Relaxed crystal structures

NaPdZn (I4/mmm), relaxed in r2SCAN:
{"group": "I4/mmm", "cell": {"a": 3.214, "c": 22.935}, "sites": [["Na", "4e", 0, 0, 0.0784], ["Pd", "4e", 0, 0, 0.3342], ["Zn", "4e", 0, 0, 0.2167]]}

NaPdZn (Imma), relaxed in r2SCAN:
{"group": "Imma", "cell": {"a": 5.29, "b": 5.54, "c": 7.113}, "sites": [["Na", "4e", 0, 0.25, 0.6335], ["Pd", "4a", 0, 0, 0], ["Zn", "4c", 0.25, 0.25, 0.25]]}

NaPdZn (Pnma), relaxed in r2SCAN:
{"group": "Pnma", "cell": {"a": 7.32, "b": 4.338, "c": 7.028}, "sites": [["Na", "4c", 0.0048, 0.25, 0.1732], ["Zn", "4c", 0.1927, 0.25, 0.6149], ["Pd", "4c", 0.8517, 0.25, 0.5672]]}

NaPdZn (Amm2), relaxed in r2SCAN:
{"group": "Amm2", "cell": {"a": 4.094, "b": 4.089, "c": 201.16}, "sites": [["Pd", "2a", 0, 0, 0], ["Pd", "2b", 0.5, 0, 0.5], ["Pd", "2a", 0, 0, 0.0161], ["Pd", "2b", 0.5, 0, 0.5161], ["Pd", "2a", 0, 0, 0.0326], ["Pd", "2b", 0.5, 0, 0.5326], ["Pd", "2a", 0, 0, 0.0491], ["Pd", "2b", 0.5, 0, 0.5491], ["Pd", "2a", 0, 0, 0.0657], ["Pd", "2b", 0.5, 0, 0.5657], ["Pd", "2a", 0, 0, 0.0823], ["Pd", "2b", 0.5, 0, 0.5823], ["Pd", "2a", 0, 0, 0.0988], ["Pd", "2b", 0.5, 0, 0.5988], ["Pd", "2a", 0, 0, 0.1154], ["Pd", "2b", 0.5, 0, 0.6154], ["Pd", "2a", 0, 0, 0.132], ["Pd", "2b", 0.5, 0, 0.632], ["Pd", "2a", 0, 0, 0.1485], ["Pd", "2b", 0.5, 0, 0.6485], ["Pd", "2a", 0, 0, 0.1651], ["Pd", "2b", 0.5, 0, 0.6651], ["Pd", "2a", 0, 0, 0.1817], ["Pd", "2b", 0.5, 0, 0.6817], ["Pd", "2a", 0, 0, 0.1985], ["Pd", "2b", 0.5, 0, 0.6983], ["Zn", "2b", 0.5, 0, 0.0077], ["Zn", "2a", 0, 0, 0.5077], ["Zn", "2b", 0.5, 0, 0.0243], ["Zn", "2a", 0, 0, 0.5243], ["Zn", "2b", 0.5, 0, 0.0409], ["Zn", "2a", 0, 0, 0.5409], ["Zn", "2b", 0.5, 0, 0.0574], ["Zn", "2a", 0, 0, 0.5574], ["Zn", "2b", 0.5, 0, 0.074], ["Zn", "2a", 0, 0, 0.574], ["Zn", "2b", 0.5, 0, 0.0906], ["Zn", "2a", 0, 0, 0.5906], ["Zn", "2b", 0.5, 0, 0.1071], ["Zn", "2a", 0, 0, 0.6071], ["Zn", "2b", 0.5, 0, 0.1237], ["Zn", "2a", 0, 0, 0.6237], ["Zn", "2b", 0.5, 0, 0.1403], ["Zn", "2a", 0, 0, 0.6403], ["Zn", "2b", 0.5, 0, 0.1568], ["Zn", "2a", 0, 0, 0.6568], ["Zn", "2b", 0.5, 0, 0.1734], ["Zn", "2a", 0, 0, 0.6734], ["Zn", "2b", 0.5, 0, 0.19], ["Zn", "2a", 0, 0, 0.69], ["Zn", "2b", 0.5, 0, 0.2065], ["Zn", "2a", 0, 0, 0.7065], ["Na", "2a", 0, 0, 0.2185], ["Na", "2b", 0.5, 0, 0.7296], ["Na", "2a", 0, 0, 0.2406], ["Na", "2b", 0.5, 0, 0.7517], ["Na", "2a", 0, 0, 0.2627], ["Na", "2b", 0.5, 0, 0.7738], ["Na", "2a", 0, 0, 0.2849], ["Na", "2b", 0.5, 0, 0.796], ["Na", "2a", 0, 0, 0.307], ["Na", "2b", 0.5, 0, 0.8181], ["Na", "2a", 0, 0, 0.3292], ["Na", "2b", 0.5, 0, 0.8402], ["Na", "2a", 0, 0, 0.3513], ["Na", "2b", 0.5, 0, 0.8624], ["Na", "2a", 0, 0, 0.3734], ["Na", "2b", 0.5, 0, 0.8845], ["Na", "2a", 0, 0, 0.3956], ["Na", "2b", 0.5, 0, 0.9066], ["Na", "2a", 0, 0, 0.4177], ["Na", "2b", 0.5, 0, 0.9288], ["Na", "2a", 0, 0, 0.4398], ["Na", "2b", 0.5, 0, 0.9509], ["Na", "2a", 0, 0, 0.4619], ["Na", "2b", 0.5, 0, 0.9732], ["Na", "2a", 0, 0, 0.4883], ["Na", "2b", 0.5, 0, 0.9901]]}

NaPdZn (Amm2), relaxed in r2SCAN:
{"group": "Amm2", "cell": {"a": 4.096, "b": 4.108, "c": 61.113}, "sites": [["Pd", "2a", 0, 0, 0], ["Pd", "2b", 0.5, 0, 0.5], ["Pd", "2a", 0, 0, 0.0528], ["Pd", "2b", 0.5, 0, 0.5528], ["Pd", "2a", 0, 0, 0.1068], ["Pd", "2b", 0.5, 0, 0.6069], ["Pd", "2a", 0, 0, 0.162], ["Pd", "2b", 0.5, 0, 0.6614], ["Zn", "2b", 0.5, 0, 0.0254], ["Zn", "2a", 0, 0, 0.5253], ["Zn", "2b", 0.5, 0, 0.0797], ["Zn", "2a", 0, 0, 0.5797], ["Zn", "2b", 0.5, 0, 0.134], ["Zn", "2a", 0, 0, 0.634], ["Zn", "2b", 0.5, 0, 0.1882], ["Zn", "2a", 0, 0, 0.6882], ["Na", "2a", 0, 0, 0.2276], ["Na", "2b", 0.5, 0, 0.7646], ["Na", "2a", 0, 0, 0.3009], ["Na", "2b", 0.5, 0, 0.8377], ["Na", "2a", 0, 0, 0.3741], ["Na", "2b", 0.5, 0, 0.9117], ["Na", "2a", 0, 0, 0.4615], ["Na", "2b", 0.5, 0, 0.9676]]}

NaPdZn (Pmmm), relaxed in r2SCAN:
{"group": "Pmmm", "cell": {"a": 4, "b": 3.416, "c": 119.284}, "sites": [["Pd", "1a", 0, 0, 0], ["Zn", "1f", 0.5, 0.5, 0], ["Pd", "2s", 0.5, 0, 0.0171], ["Zn", "2r", 0, 0.5, 0.0171], ["Pd", "2q", 0, 0, 0.0342], ["Zn", "2t", 0.5, 0.5, 0.0342], ["Pd", "2s", 0.5, 0, 0.0512], ["Zn", "2r", 0, 0.5, 0.0512], ["Pd", "2q", 0, 0, 0.0683], ["Zn", "2t", 0.5, 0.5, 0.0683], ["Pd", "2s", 0.5, 0, 0.0854], ["Zn", "2r", 0, 0.5, 0.0854], ["Pd", "2q", 0, 0, 0.1025], ["Zn", "2t", 0.5, 0.5, 0.1025], ["Pd", "2s", 0.5, 0, 0.1195], ["Zn", "2r", 0, 0.5, 0.1196], ["Pd", "2q", 0, 0, 0.1366], ["Zn", "2t", 0.5, 0.5, 0.1366], ["Pd", "2s", 0.5, 0, 0.1536], ["Zn", "2r", 0, 0.5, 0.1538], ["Pd", "2q", 0, 0, 0.1708], ["Zn", "2t", 0.5, 0.5, 0.1707], ["Pd", "2s", 0.5, 0, 0.1877], ["Zn", "2r", 0, 0.5, 0.1881], ["Pd", "2q", 0, 0, 0.2048], ["Zn", "2t", 0.5, 0.5, 0.2051], ["Na", "2r", 0, 0.5, 0.2255], ["Na", "2s", 0.5, 0, 0.2498], ["Na", "2r", 0, 0.5, 0.2726], ["Na", "2s", 0.5, 0, 0.2954], ["Na", "2r", 0, 0.5, 0.3181], ["Na", "2s", 0.5, 0, 0.3408], ["Na", "2r", 0, 0.5, 0.3636], ["Na", "2s", 0.5, 0, 0.3863], ["Na", "2r", 0, 0.5, 0.4091], ["Na", "2s", 0.5, 0, 0.4318], ["Na", "2r", 0, 0.5, 0.4545], ["Na", "2s", 0.5, 0, 0.4773], ["Na", "1g", 0, 0.5, 0.5]]}

NaPdZn (Cmcm), relaxed in r2SCAN:
{"group": "Cmcm", "cell": {"a": 5.297, "b": 8.992, "c": 8.794}, "sites": [["Na", "8f", 0, 0.3271, 0.0578], ["Pd", "4a", 0, 0, 0], ["Pd", "4c", 0, 0.8116, 0.25], ["Zn", "8g", 0.2464, 0.0694, 0.25]]}

NaPdZn (P4122), relaxed in r2SCAN:
{"group": "P4_122", "cell": {"a": 5.244, "c": 7.592}, "sites": [["Pd", "4a", 0, 0.2745, 0], ["Zn", "4b", 0.5, 0.2436, 0], ["Na", "4c", 0.2344, 0.2344, 0.375]]}

NaPdZn (P4/mmm), relaxed in r2SCAN:
{"group": "P4/mmm", "cell": {"a": 4.142, "c": 92.637}, "sites": [["Pd", "1a", 0, 0, 0], ["Zn", "1c", 0.5, 0.5, 0], ["Zn", "4i", 0, 0.5, 0.0178], ["Zn", "4i", 0, 0.5, 0.0528], ["Zn", "4i", 0, 0.5, 0.0881], ["Zn", "4i", 0, 0.5, 0.1234], ["Zn", "4i", 0, 0.5, 0.1587], ["Zn", "4i", 0, 0.5, 0.194], ["Pd", "2g", 0, 0, 0.0353], ["Pd", "2h", 0.5, 0.5, 0.0354], ["Pd", "2g", 0, 0, 0.0704], ["Pd", "2h", 0.5, 0.5, 0.0705], ["Pd", "2g", 0, 0, 0.1057], ["Pd", "2h", 0.5, 0.5, 0.1058], ["Pd", "2g", 0, 0, 0.1411], ["Pd", "2h", 0.5, 0.5, 0.1411], ["Pd", "2g", 0, 0, 0.1761], ["Pd", "2h", 0.5, 0.5, 0.1761], ["Pd", "2g", 0, 0, 0.2104], ["Pd", "2h", 0.5, 0.5, 0.2104], ["Na", "4i", 0, 0.5, 0.2332], ["Na", "2g", 0, 0, 0.2672], ["Na", "2h", 0.5, 0.5, 0.2906], ["Na", "2g", 0, 0, 0.3136], ["Na", "2h", 0.5, 0.5, 0.3369], ["Na", "2g", 0, 0, 0.3603], ["Na", "2h", 0.5, 0.5, 0.3836], ["Na", "2g", 0, 0, 0.4068], ["Na", "2h", 0.5, 0.5, 0.43], ["Na", "2g", 0, 0, 0.4534], ["Na", "2h", 0.5, 0.5, 0.4767], ["Na", "1b", 0, 0, 0.5]]}

NaPdZn (P2/m), relaxed in r2SCAN:
{"group": "P2/m", "cell": {"a": 4.388, "b": 5.768, "c": 66.982, "beta": 90.88}, "sites": [["Zn", "1a", 0, 0, 0], ["Zn", "1b", 0, 0.5, 0], ["Pd", "2j", 0.5, 0.25, 0], ["Zn", "2m", 0.4348, 0, 0.0327], ["Zn", "2n", 0.4348, 0.5, 0.0327], ["Pd", "4o", 0.9347, 0.25, 0.0327], ["Zn", "2m", 0.8725, 0, 0.0654], ["Zn", "2n", 0.8726, 0.5, 0.0654], ["Pd", "4o", 0.3723, 0.25, 0.0655], ["Zn", "2m", 0.309, 0, 0.0983], ["Zn", "2n", 0.309, 0.5, 0.0983], ["Pd", "4o", 0.8095, 0.25, 0.098], ["Zn", "2m", 0.7434, 0, 0.1306], ["Zn", "2n", 0.7434, 0.5, 0.1306], ["Pd", "4o", 0.242, 0.25, 0.1311], ["Zn", "2m", 0.1998, 0, 0.1637], ["Zn", "2n", 0.2002, 0.5, 0.1637], ["Pd", "4o", 0.6991, 0.2499, 0.1632], ["Zn", "2m", 0.6688, 0, 0.1963], ["Zn", "2n", 0.6826, 0.5, 0.1963], ["Pd", "4o", 0.176, 0.25, 0.1959], ["Na", "2m", 0.9882, 0, 0.2344], ["Na", "2n", 0.3908, 0.5, 0.2345], ["Na", "2m", 0.4559, 0, 0.2804], ["Na", "2n", 0.9434, 0.5, 0.2804], ["Na", "2m", 0.9607, 0, 0.3244], ["Na", "2n", 0.4582, 0.5, 0.3245], ["Na", "2m", 0.4699, 0, 0.3684], ["Na", "2n", 0.9693, 0.5, 0.3685], ["Na", "2m", 0.9799, 0, 0.4123], ["Na", "2n", 0.4797, 0.5, 0.4123], ["Na", "2m", 0.4899, 0, 0.4561], ["Na", "2n", 0.9899, 0.5, 0.4561], ["Na", "1c", 0, 0, 0.5], ["Na", "1h", 0.5, 0.5, 0.5]]}

NaZn2 (Fd-3m), relaxed in r2SCAN:
{"group": "Fd-3m", "origin": 2, "cell": {"a": 7.576}, "sites": [["Na", "8a", 0.125, 0.125, 0.125], ["Zn", "16d", 0.5, 0.5, 0.5]]}

NaPdZn (P4/nmm), relaxed in r2SCAN:
{"group": "P4/nmm", "origin": 2, "cell": {"a": 4.11, "c": 38.02}, "sites": [["Na", "2c", 0.25, 0.25, 0.2344], ["Na", "2c", 0.25, 0.25, 0.3559], ["Na", "2c", 0.25, 0.25, 0.4713], ["Na", "2c", 0.25, 0.25, 0.5866], ["Na", "2c", 0.25, 0.25, 0.7038], ["Pd", "2a", 0.75, 0.25, 0], ["Pd", "4f", 0.75, 0.25, 0.087], ["Pd", "4f", 0.75, 0.25, 0.1731], ["Zn", "2c", 0.25, 0.25, 0.0437], ["Zn", "2c", 0.25, 0.25, 0.1314], ["Zn", "2c", 0.25, 0.25, 0.7874], ["Zn", "2c", 0.25, 0.25, 0.87], ["Zn", "2c", 0.25, 0.25, 0.9566]]}

NaPdZn (P4/nmm), relaxed in r2SCAN:
{"group": "P4/nmm", "origin": 2, "cell": {"a": 4.088, "c": 101.093}, "sites": [["Pd", "2a", 0.75, 0.25, 0], ["Pd", "4f", 0.75, 0.25, 0.033], ["Pd", "4f", 0.75, 0.25, 0.0661], ["Pd", "4f", 0.75, 0.25, 0.0991], ["Pd", "4f", 0.75, 0.25, 0.1321], ["Pd", "4f", 0.75, 0.25, 0.1651], ["Pd", "4f", 0.75, 0.25, 0.1977], ["Zn", "2c", 0.25, 0.25, 0.0165], ["Zn", "2c", 0.25, 0.25, 0.0495], ["Zn", "2c", 0.25, 0.25, 0.0826], ["Zn", "2c", 0.25, 0.25, 0.1156], ["Zn", "2c", 0.25, 0.25, 0.1486], ["Zn", "2c", 0.25, 0.25, 0.1819], ["Zn", "2c", 0.25, 0.25, 0.9835], ["Zn", "2c", 0.25, 0.25, 0.9505], ["Zn", "2c", 0.25, 0.25, 0.9174], ["Zn", "2c", 0.25, 0.25, 0.8844], ["Zn", "2c", 0.25, 0.25, 0.8515], ["Zn", "2c", 0.25, 0.25, 0.8186], ["Zn", "2c", 0.25, 0.25, 0.7873], ["Na", "2c", 0.25, 0.25, 0.2209], ["Na", "2c", 0.25, 0.25, 0.2672], ["Na", "2c", 0.25, 0.25, 0.3115], ["Na", "2c", 0.25, 0.25, 0.356], ["Na", "2c", 0.25, 0.25, 0.4002], ["Na", "2c", 0.25, 0.25, 0.4446], ["Na", "2c", 0.25, 0.25, 0.4889], ["Na", "2c", 0.25, 0.25, 0.5332], ["Na", "2c", 0.25, 0.25, 0.5776], ["Na", "2c", 0.25, 0.25, 0.6219], ["Na", "2c", 0.25, 0.25, 0.6664], ["Na", "2c", 0.25, 0.25, 0.7106], ["Na", "2c", 0.25, 0.25, 0.7557]]}
